Relaxed surfaces of SnCuLi2 (F-43m)

Miller indices refer to the conventional cell with roughly a = 6.2 Å. A slab's termination, or an adsorbate's site, needn't be the most stable one. Unless it was free, the lattice is the bulk crystal's, which may come from another functional.

A (111) slab (4 Cu, 8 Li and 4 Sn atoms), relaxed in r2SCAN with the first 6 atoms held:
16
Lattice="4.4245 0 0 -2.2123 3.8317 0 0 0 27.8272" pbc="T T F"
Cu 0 0 11.656
Sn 0 2.554 12.559
Li 2.212 1.277 13.462
Li 0 0 14.365
Cu 0 2.554 15.268
Sn 2.212 1.277 16.171
Li 0 2.554 7.248
Cu 2.212 1.277 8.366
Sn 0 0 8.725
Li 0 2.554 9.858
Li 2.212 1.277 10.875
Li 0 0 16.961
Li 0 2.554 17.988
Cu 2.212 1.277 18.983
Sn 0 0 19.642
Li 0 2.554 20.761

A (110) slab (7 Cu, 14 Li and 7 Sn atoms), relaxed in r2SCAN:
28
Lattice="4.4245 0 0 0 6.2572 0 0 0 27.5535" pbc="T T F"
Li 2.212 4.843 6.855
Sn 0 0.079 7.131
Li 0 3.029 7.221
Cu 2.212 1.373 7.431
Sn 2.212 3.206 9.261
Cu 0 4.721 9.334
Li 0 1.574 9.412
Li 2.212 6.189 9.445
Sn 0 0.003 11.581
Cu 2.212 1.578 11.557
Li 0 3.137 11.564
Li 2.212 4.666 11.581
Li 2.212 0.01 13.777
Li 0 1.586 13.777
Sn 2.212 3.123 13.777
Cu 0 4.701 13.777
Sn 0 0.003 15.973
Cu 2.212 1.578 15.996
Li 0 3.137 15.989
Li 2.212 4.666 15.972
Li 0 1.574 18.141
Li 2.212 6.189 18.108
Cu 0 4.721 18.219
Sn 2.212 3.206 18.292
Cu 2.212 1.373 20.122
Li 0 3.029 20.332
Sn 0 0.079 20.423
Li 2.212 4.843 20.698

A (331) slab (8 Cu, 16 Li and 8 Sn atoms), relaxed in r2SCAN with the first 12 atoms held:
32
Lattice="4.4245 0 0 2.2123 9.643 0 0 0 25.4051" pbc="T T F"
Sn 4.425 7.105 10.729
Li 2.212 5.583 11.088
Li 4.425 4.06 11.446
Cu 2.212 2.538 11.805
Sn 4.425 1.015 12.164
Li 4.425 9.135 12.523
Li 2.212 7.613 12.882
Cu 4.425 6.09 13.241
Sn 2.212 4.568 13.6
Li 4.425 3.045 13.959
Li 2.212 1.523 14.317
Cu 0 0 14.676
Li 4.418 2.976 7.227
Sn 4.417 0.05 7.847
Cu 2.204 1.36 7.844
Li 4.418 8.187 8.058
Li 2.207 6.561 8.656
Sn 2.208 3.659 9.06
Cu 4.419 5.015 9.177
Li 4.421 2.091 9.682
Li 2.211 0.45 10.131
Cu 2.211 8.629 10.35
Sn 4.427 8.217 15.118
Li 2.214 6.619 15.276
Li 4.426 4.961 15.674
Cu 2.215 3.498 16.243
Sn 4.428 2.015 16.414
Li 2.215 8.512 17.105
Li 2.215 0.708 17.196
Cu 4.43 6.857 17.328
Sn 2.219 5.682 17.827
Li 4.43 4.036 18.335

A (221) slab (10 Cu, 20 Li and 10 Sn atoms), relaxed in r2SCAN with the first 16 atoms held:
40
Lattice="4.4245 0 0 0 13.2735 0 0 0 25.2301" pbc="T T F"
Li 2.212 5.899 10.79
Cu 0 12.536 10.79
Li 0 4.425 11.311
Sn 2.212 11.061 11.311
Cu 2.212 2.95 11.833
Li 0 9.586 11.833
Sn 0 1.475 12.354
Li 2.212 8.112 12.354
Li 2.212 0 12.876
Cu 0 6.637 12.876
Sn 2.212 5.162 13.397
Li 0 11.799 13.397
Li 0 3.687 13.919
Cu 2.212 10.324 13.919
Li 2.212 2.212 14.44
Sn 0 8.849 14.44
Li 0 2.852 7.266
Cu 2.212 1.328 8.044
Sn 0 0.015 8.188
Li 2.212 6.676 8.274
Li 2.212 11.802 8.495
Sn 2.212 3.761 8.995
Cu 0 5.099 8.963
Li 0 10.286 9.308
Li 0 2.265 9.762
Cu 2.212 8.83 10.012
Sn 0 7.45 10.053
Li 2.212 0.664 10.399
Li 2.212 7.37 14.829
Cu 0 0.675 15.009
Li 0 5.76 15.399
Sn 2.212 12.52 15.431
Cu 2.212 4.379 16.117
Li 0 11.216 16.198
Sn 0 2.906 16.424
Li 2.212 9.442 16.437
Cu 0 7.819 16.823
Li 2.212 1.393 17.199
Sn 2.212 6.724 17.46
Li 0 5.125 18.104
